Relaxed point defects in Ru3IrO8 (Immm)

Each is one defect in a periodic cell, named by the atoms that it adds and removes. Nearby atoms may have rearranged, and its site needn't be the most stable one. Unless it was free, the lattice is the bulk crystal's, which may come from another functional.

One O vacancy (Ir8O63Ru24, net moment 3.2 μB), relaxed in r2SCAN:
95
Lattice="6.2588 6.3469 -6.3412 6.2588 6.3469 6.3412 6.2588 -6.3469 6.3412" pbc="T T T"
O 6.277 6.364 -4.41
O 4.694 4.403 -3.172
O 7.826 4.402 -3.167
Ru 7.819 6.344 -3.162
O 9.389 6.345 -1.939
O 3.12 3.144 -1.229
O 6.257 3.17 -1.226
O 9.387 3.171 -1.228
Ru 6.238 0.002 0
Ir 9.392 0.006 0
Ir 3.031 0.058 0
O 4.658 1.235 0
O 7.816 1.228 0
O 10.967 1.227 0
Ru 4.69 3.168 0
Ru 7.827 3.17 0
Ru 10.949 3.159 0
O 7.82 5.118 0
O 10.96 5.109 0
Ir 9.391 6.349 0
Ru 12.512 6.335 0
O 7.822 7.58 0
O 10.958 7.584 0
Ru 10.959 9.537 0
O 3.12 3.144 1.229
O 12.535 3.121 1.226
O 6.257 3.17 1.226
O 9.387 3.171 1.228
O 12.523 9.522 1.226
O 3.095 0.029 1.932
O 6.254 0.006 1.941
O 9.388 0.002 1.942
O 9.389 6.345 1.939
O 12.512 6.339 1.944
O 4.688 -1.945 3.17
O 7.825 -1.946 3.174
Ru 4.691 -0.002 3.164
Ru 7.816 -0.002 3.171
Ru 10.959 0 3.168
O 4.69 1.941 3.173
O 7.827 1.939 3.172
O 10.949 1.94 3.173
O 14.086 1.94 3.18
Ru 3.13 3.171 3.172
Ir 6.259 3.17 3.171
Ru 9.389 3.17 3.169
Ir 12.519 3.168 3.169
O 4.694 4.403 3.172
O 7.826 4.402 3.167
O 10.947 4.401 3.171
O 14.084 4.401 3.167
Ru 7.819 6.344 3.162
Ru 10.949 6.344 3.177
Ru 14.075 6.345 3.171
O 10.949 8.288 3.168
O 14.086 8.286 3.169
Ru 9.389 9.518 3.169
Ir 12.518 9.517 3.171
O 6.253 -0.008 4.397
O 9.389 -0.009 4.397
O 12.512 -0.002 4.404
O 15.647 6.349 4.399
O 6.277 6.364 4.41
O 9.353 6.376 4.409
O 12.513 6.353 4.4
O 6.276 -3.226 5.115
O 6.265 3.175 5.115
O 9.386 3.178 5.111
O 12.521 3.175 5.112
O 15.644 3.182 5.113
Ru 7.837 -3.216 6.341
O 7.817 -1.247 6.341
O 10.954 -1.235 6.341
Ir 9.392 -0.009 6.341
Ru 12.514 0.004 6.341
O 7.821 1.223 6.341
O 10.954 1.238 6.341
Ru 7.831 3.165 6.341
Ru 10.943 3.201 6.341
Ru 14.088 3.178 6.341
O 7.813 5.128 6.341
O 10.994 5.101 6.341
O 14.073 5.125 6.341
O 17.214 5.123 6.341
Ru 6.314 6.344 6.341
O 9.386 3.178 7.571
O 12.521 3.175 7.57
O 15.644 3.182 7.569
O 9.389 -0.009 8.286
O 12.512 -0.002 8.278
Ru 10.959 0 9.515
O 10.949 1.94 9.51
O 14.086 1.94 9.503
Ru 9.389 3.17 9.513
Ir 12.519 3.168 9.513
